Relaxed surfaces of IrGa3 (P42/mnm)

Miller indices refer to the conventional cell with roughly a = 6.5 Å, c = 6.6 Å. A slab's termination, or an adsorbate's site, needn't be the most stable one. Unless it was free, the lattice is the bulk crystal's, which may come from another functional.

A (111) slab (36 Ga and 12 Ir atoms), relaxed in r2SCAN:
48
Lattice="9.2195 0 0 4.6098 8.0588 0 0 0 25.6633" pbc="T T F"
Ga 3.082 1.245 7.308
Ga 5.55 0.759 7.892
Ga 10.977 6.278 8.028
Ga 8.01 6.566 8.143
Ga 9.282 1.981 8.396
Ga 2.481 3.64 8.491
Ir 9.357 4.502 8.456
Ga 7.004 3.886 8.624
Ga 4.721 6.019 9.016
Ir 12.362 8.047 9.072
Ir 6.216 8.056 9.082
Ir 4.744 3.628 9.681
Ga 3.475 1.365 10.017
Ga 6.326 1.644 10.211
Ga 9.321 4.758 10.809
Ga 7.155 6.715 10.818
Ga 11.463 6.727 10.831
Ga 9.308 0.513 11.005
Ga 3.247 4.071 11.637
Ga 6.103 4.088 11.726
Ir 4.692 1.972 12.228
Ga 9.284 7.554 12.475
Ga 2.355 1.481 12.711
Ir 7.769 5.496 12.832
Ir 10.83 5.496 12.832
Ga 6.965 1.452 12.953
Ga 9.284 3.438 13.189
Ir 9.302 0.961 13.435
Ga 6.103 6.904 13.937
Ga 12.466 6.921 14.026
Ga 4.699 2.42 14.658
Ga 7.155 4.277 14.846
Ga 11.463 4.265 14.832
Ga 9.321 6.234 14.854
Ga 1.716 1.289 15.453
Ga 8.085 1.568 15.646
Ir 4.744 7.364 15.982
Ir 3.143 2.945 16.591
Ir 6.216 2.936 16.582
Ga 4.721 4.973 16.647
Ga 7.004 7.106 17.039
Ir 9.357 6.49 17.208
Ga 11.701 7.352 17.173
Ga 4.673 0.952 17.267
Ga 8.01 4.426 17.52
Ga 10.977 4.714 17.635
Ga 10.16 2.175 17.772
Ga 7.692 1.688 18.356

A (111) slab (36 Ga and 12 Ir atoms), relaxed in r2SCAN:
48
Lattice="9.2195 0 0 4.6098 8.0588 0 0 0 25.9203" pbc="T T F"
Ga 0.581 0.922 7.127
Ga 7.423 1.726 7.156
Ga 10.687 6.641 8.276
Ga 6.719 3.85 8.369
Ga 7.632 6.563 8.382
Ir 9.192 4.739 8.51
Ga 2.335 3.954 8.635
Ga 4.559 6.104 9.185
Ir 1.439 0.067 9.274
Ir 7.677 0.115 9.254
Ga 9.192 2.369 9.402
Ir 4.55 3.733 9.777
Ga 3.188 1.606 9.893
Ga 5.934 1.61 9.98
Ga 9.153 4.77 10.907
Ga 11.419 6.836 11.063
Ga 6.874 6.892 11.16
Ga 9.167 0.581 11.293
Ga 6.051 4.114 11.707
Ga 3.115 4.089 11.778
Ir 4.573 1.97 12.182
Ga 9.194 7.615 12.746
Ga 6.886 1.483 12.949
Ga 2.276 1.451 12.971
Ir 7.689 5.496 12.96
Ir 10.681 5.496 12.96
Ga 9.194 3.377 13.174
Ir 9.183 0.963 13.738
Ga 12.334 6.903 14.142
Ga 6.051 6.878 14.214
Ga 4.558 2.352 14.627
Ga 6.874 4.1 14.761
Ga 11.419 4.156 14.857
Ga 9.153 6.222 15.013
Ga 1.324 1.323 15.941
Ga 7.798 1.327 16.027
Ir 4.55 7.259 16.143
Ga 4.582 0.564 16.518
Ir 6.048 2.866 16.646
Ir 3.067 2.819 16.667
Ga 4.559 4.888 16.735
Ga 11.554 7.038 17.285
Ir 9.192 6.253 17.411
Ga 7.632 4.429 17.539
Ga 10.687 4.351 17.644
Ga 6.719 7.142 17.551
Ga 2.813 1.208 18.764
Ga 5.19 2.011 18.793

A (001) slab (24 Ga and 8 Ir atoms), relaxed in r2SCAN with the first 12 atoms held:
32
Lattice="6.5192 0 0 0 6.5192 0 0 0 27.6542" pbc="T T F"
Ga 3.26 0 12.175
Ir 1.045 1.045 12.175
Ga 0 3.26 12.175
Ir 5.474 5.474 12.175
Ga 2.362 2.362 13.77
Ga 4.157 4.157 13.77
Ga 5.622 0.898 13.884
Ga 0.898 5.622 13.884
Ga 3.26 0 15.48
Ir 4.305 2.215 15.48
Ga 0 3.26 15.48
Ir 2.215 4.305 15.48
Ga 2.19 2.073 7.435
Ga 4.446 4.33 7.435
Ga 0.477 6.042 8.195
Ga 0.02 3.075 8.309
Ga 3.445 6.5 8.309
Ir 2.219 4.3 8.858
Ir 4.265 2.255 8.956
Ga 5.697 0.822 10.312
Ga 2.224 2.207 10.35
Ga 4.312 4.295 10.35
Ga 1.109 5.41 10.741
Ga 2.285 2.287 17.059
Ga 4.232 4.234 17.059
Ga 5.47 1.05 17.36
Ga 1.048 5.471 17.359
Ir 1.071 1.071 18.671
Ir 5.448 5.448 18.671
Ga 3.259 0 19.052
Ga 0 3.26 19.052
Ga 0 0 20.565

A (101) slab (36 Ga and 12 Ir atoms), relaxed in r2SCAN with the first 16 atoms held:
48
Lattice="6.5192 0 0 0 9.2841 0 0 0 27.7634" pbc="T T F"
Ga 0 2.417 11.802
Ga 3.26 7.06 11.802
Ga 2.362 4.184 12.283
Ga 0.898 8.826 12.283
Ir 5.474 0.862 13.378
Ir 4.305 5.504 13.378
Ga 4.157 2.923 13.561
Ga 5.622 7.565 13.561
Ga 3.26 0.129 14.122
Ga 0 4.771 14.122
Ga 0.898 1.976 14.684
Ga 2.362 6.618 14.684
Ir 2.215 4.037 14.866
Ir 1.045 8.679 14.866
Ga 5.622 0.716 15.962
Ga 4.157 5.358 15.962
Ga 2.487 1.797 7.305
Ga 0.772 6.439 7.305
Ga 1.063 3.907 7.54
Ga 2.196 8.549 7.54
Ir 4.246 0.742 8.809
Ga 5.464 2.861 8.75
Ir 5.533 5.384 8.809
Ga 4.315 7.503 8.75
Ga 0.093 0.053 8.922
Ga 3.166 4.695 8.922
Ga 2.264 1.801 10.022
Ga 0.995 6.443 10.022
Ir 1.091 3.929 10.29
Ir 2.168 8.571 10.29
Ga 4.382 0.317 11.2
Ga 5.396 4.959 11.2
Ga 2.312 0.033 16.854
Ga 0.948 4.675 16.854
Ga 3.13 2.927 16.976
Ga 0.129 7.569 16.976
Ir 4.31 0.939 17.983
Ir 5.469 5.581 17.983
Ga 5.694 2.909 18.332
Ga 4.085 7.551 18.332
Ir 1.25 4.014 19.163
Ir 2.01 8.656 19.163
Ga 6.245 0.197 19.39
Ga 2.216 1.831 19.387
Ga 3.534 4.839 19.39
Ga 1.043 6.473 19.387
Ga 5.85 4.357 20.699
Ga 3.928 8.999 20.699

A (100) slab (48 Ga and 16 Ir atoms), relaxed in r2SCAN:
64
Lattice="6.5192 0 0 0 13.2203 0 0 0 27.3584" pbc="T T F"
Ga 6.253 0.334 6.782
Ga 0.194 2.869 7.061
Ga 4.069 8.244 7.87
Ga 4.253 1.942 8.084
Ga 3.862 4.936 8.277
Ga 3.879 11.363 8.339
Ir 2.155 3.261 8.423
Ga 0.361 8.17 8.443
Ir 2.229 9.659 8.473
Ga 0.554 11.396 8.581
Ga 0.735 5.137 9.166
Ir 5.211 6.62 9.338
Ir 5.313 13.067 9.311
Ga 0.86 1.426 9.361
Ga 2.775 7.371 10.003
Ga 3.084 0.2 10.278
Ga 2.843 3.47 10.672
Ga 2.808 10.101 10.706
Ga 5.33 5.063 11.307
Ga 5.461 8.178 11.271
Ga 5.574 11.544 11.308
Ga 5.412 1.49 11.361
Ir 0.861 6.548 11.427
Ir 0.922 0.014 11.465
Ir 4.295 3.252 12.632
Ir 4.333 9.892 12.639
Ga 2.317 8.128 12.723
Ga 2.342 1.532 12.822
Ga 2.313 5.068 12.768
Ga 2.36 11.671 12.821
Ga 6.473 6.582 13.642
Ga 6.51 3.289 13.651
Ga 0.009 9.899 13.708
Ga 0.046 13.192 13.716
Ga 4.16 5.061 14.537
Ga 4.178 8.142 14.537
Ga 4.202 1.518 14.636
Ga 4.206 11.678 14.59
Ir 2.186 3.282 14.719
Ir 2.224 9.862 14.726
Ir 5.598 6.624 15.893
Ir 5.658 13.158 15.931
Ga 1.107 8.1 15.997
Ga 1.058 1.568 16.087
Ga 0.945 4.934 16.05
Ga 1.189 11.673 16.051
Ga 3.712 3.491 16.653
Ga 3.676 10.08 16.687
Ga 3.435 6.81 17.081
Ga 3.744 0.761 17.356
Ir 1.308 0.01 18.02
Ir 1.206 6.457 18.047
Ga 5.659 8.036 17.997
Ga 5.784 11.747 18.192
Ga 5.965 4.786 18.778
Ga 6.158 1.56 18.915
Ir 4.29 3.049 18.886
Ir 4.364 9.871 18.935
Ga 2.64 4.753 19.02
Ga 2.657 11.546 19.082
Ga 2.267 8.552 19.274
Ga 2.45 1.634 19.488
Ga 6.325 9.48 20.297
Ga 0.266 6.944 20.576
